Relaxed structures: R-3m Bi(01-12) on Fm-3m TiN(100)

2 cells of Bi(01-12) on 5 of TiN(100), with [2-201] along [01-3]; the film is strained by +4.6% and −1.2% in the plane and −0.3% along its normal. The learned potential PET-MAD placed the film on the substrate, for up to three pairs of terminations. DFT then relaxed up to 6 Å on each side of the interface, with the rest of the substrate held and the rest of the film rigid, and the same atoms of each slab alone.

The interface (Bi16N30Ti30), relaxed in r2SCAN+rVV10:
76
Lattice="2.9929 5.9858 0 -5.9858 2.9929 0 0 0 38.4" pbc="T T F"
N -5.984 2.993 7.564
N -2.991 2.993 7.564
N 0.001 2.993 7.564
N -2.991 5.985 7.564
N 0.001 5.985 7.564
Ti -1.496 1.494 7.747
Ti -4.489 4.487 7.747
Ti -1.496 4.487 7.747
Ti 1.497 4.487 7.747
Ti -1.496 7.48 7.747
N -1.497 1.495 9.727
Ti -2.995 2.991 9.748
Ti -0.002 2.991 9.748
N -4.49 4.488 9.727
N -1.497 4.488 9.727
N 1.496 4.488 9.727
Ti -2.995 5.984 9.748
Ti -0.002 5.984 9.748
Ti 2.991 5.984 9.748
N -1.497 7.481 9.727
Ti -1.499 1.496 11.828
Ti -4.492 4.489 11.828
Ti -1.499 4.489 11.828
Ti 1.494 4.489 11.828
Ti -1.499 7.482 11.828
N -2.993 2.992 11.857
N 0 2.992 11.857
N -2.993 5.984 11.857
N 0 5.985 11.857
N 2.992 5.984 11.857
N -1.499 1.494 13.932
N -4.491 4.488 13.932
N -1.497 4.487 13.932
N 1.495 4.488 13.933
N -1.498 7.479 13.931
Ti -5.985 2.993 13.978
Ti -2.996 2.994 13.978
Ti 0 2.988 13.978
Ti -2.998 5.984 13.978
Ti -0.001 5.983 13.983
Ti -1.491 1.498 16.052
N -2.996 2.986 16.09
N 0.001 2.993 16.092
Ti -4.493 4.488 16.052
Ti -1.504 4.479 16.051
Ti 1.501 4.481 16.052
N -2.991 5.982 16.091
N -0.002 5.982 16.089
N 2.988 5.985 16.091
Ti -1.503 7.487 16.051
Ti -2.999 2.983 18.104
Ti 0.004 2.987 18.119
Ti -2.99 5.973 18.11
Ti -0.004 5.981 18.08
Ti 2.988 5.985 18.111
N -1.51 1.498 18.166
N -4.485 4.488 18.177
N -1.496 4.474 18.156
N 1.506 4.495 18.166
N -1.504 7.472 18.156
Bi 0.514 3.697 21.216
Bi -2.016 5.521 21.229
Bi -0.502 0.752 21.258
Bi -3.763 2.344 21.28
Bi -3.404 2.408 24.347
Bi -2.385 5.35 24.328
Bi -0.858 0.632 24.367
Bi 0.876 3.801 24.371
Bi -0.564 0.844 27.725
Bi -3.908 2.225 27.718
Bi 0.582 3.721 27.718
Bi -2.06 5.333 27.725
Bi -0.868 0.744 30.762
Bi -3.483 2.365 30.767
Bi 1.006 3.862 30.767
Bi -2.364 5.233 30.762

The strained slab of R-3m Bi(01-12) alone (Bi16), relaxed in r2SCAN+rVV10:
16
Lattice="2.9929 5.9858 0 -5.9858 2.9929 0 0 0 23.04" pbc="T T F"
Bi -0.445 0.912 6.759
Bi -3.821 2.281 6.791
Bi 0.667 3.776 6.791
Bi -1.941 5.403 6.759
Bi -0.825 0.787 9.801
Bi -3.46 2.404 9.826
Bi 1.03 3.899 9.825
Bi -2.321 5.277 9.801
Bi -0.775 0.848 13.271
Bi -4.119 2.229 13.264
Bi 0.37 3.726 13.264
Bi -2.271 5.337 13.271
Bi -1.079 0.748 16.309
Bi -3.695 2.37 16.314
Bi 0.795 3.866 16.314
Bi -2.576 5.237 16.309
